Relaxed point defects in Na2HgO2 (I4/mmm)

Each is one defect in a periodic cell, named by the atoms that it adds and removes. Nearby atoms may have rearranged, and its site needn't be the most stable one. Unless it was free, the lattice is the bulk crystal's, which may come from another functional.

One O vacancy (Hg13Na26O25), relaxed in r2SCAN:
64
Lattice="-8.4688 1.6938 -6.6477 -1.6938 -8.4688 -6.6477 -1.6938 -8.4688 6.6477" pbc="T T T"
Na -10.171 -10.169 -8.978
Na -6.768 -6.783 -8.978
O -8.492 -8.459 -8.633
O -5.115 -8.477 -8.6
O -8.478 -5.105 -8.633
O -8.461 -1.727 -8.6
Hg -8.458 -8.468 -6.651
Hg -8.47 -5.07 -6.651
Hg -8.463 -11.842 -6.633
Hg -5.047 -8.471 -6.623
Hg -5.096 -5.075 -6.633
Hg -8.467 -1.659 -6.623
Hg -1.694 -8.469 -6.433
O -5.101 -11.879 -4.654
O -8.449 -11.834 -4.654
O -8.439 -8.466 -4.676
O -8.471 -5.051 -4.676
O -5.104 -5.061 -4.654
O -5.059 -1.714 -4.654
O -8.535 -15.247 -4.637
O -5.015 -8.466 -4.637
O -1.691 -5.147 -4.637
O -8.472 -1.628 -4.637
Na -6.776 -13.565 -4.269
Na -10.072 -13.461 -4.283
Na -3.478 -10.252 -4.283
Na -10.155 -10.15 -4.268
Na -6.774 -10.148 -4.269
Na -6.788 -6.767 -4.268
Na -3.477 -6.685 -4.283
Na -6.79 -3.387 -4.269
Na -3.373 -3.388 -4.269
Na -6.686 -0.09 -4.283
Na -5.037 -15.295 -2.31
Na -5.093 -11.873 -2.328
Na -8.457 -11.839 -2.328
Na -5.088 -8.461 -2.33
Na -8.513 -8.417 -2.31
Na -8.52 -5.126 -2.31
Na -5.098 -5.069 -2.328
Na -1.686 -5.074 -2.33
Na -5.064 -1.706 -2.328
Na -1.642 -1.649 -2.31
Na -1.694 -8.469 -2.211
O -6.784 -13.554 -1.96
O -3.395 -13.517 -1.952
O -6.766 -10.159 -1.96
O -3.378 -10.139 -1.986
O -6.742 -6.767 -1.952
O -3.364 -6.785 -1.986
O -6.779 -3.379 -1.96
O -3.384 -3.396 -1.96
Hg -3.389 -13.585 0.025
Hg -6.761 -10.169 0.015
Hg -3.387 -10.174 -0.003
Hg -6.809 -6.773 0.025
Hg -3.399 -6.776 -0.003
Hg -3.394 -3.402 0.015
O -3.385 -10.193 1.972
O -3.418 -6.778 1.972
Na -5.069 -8.477 2.38
Na -1.694 -8.469 2.376
Na -1.702 -5.094 2.38
O -1.694 -8.469 4.663
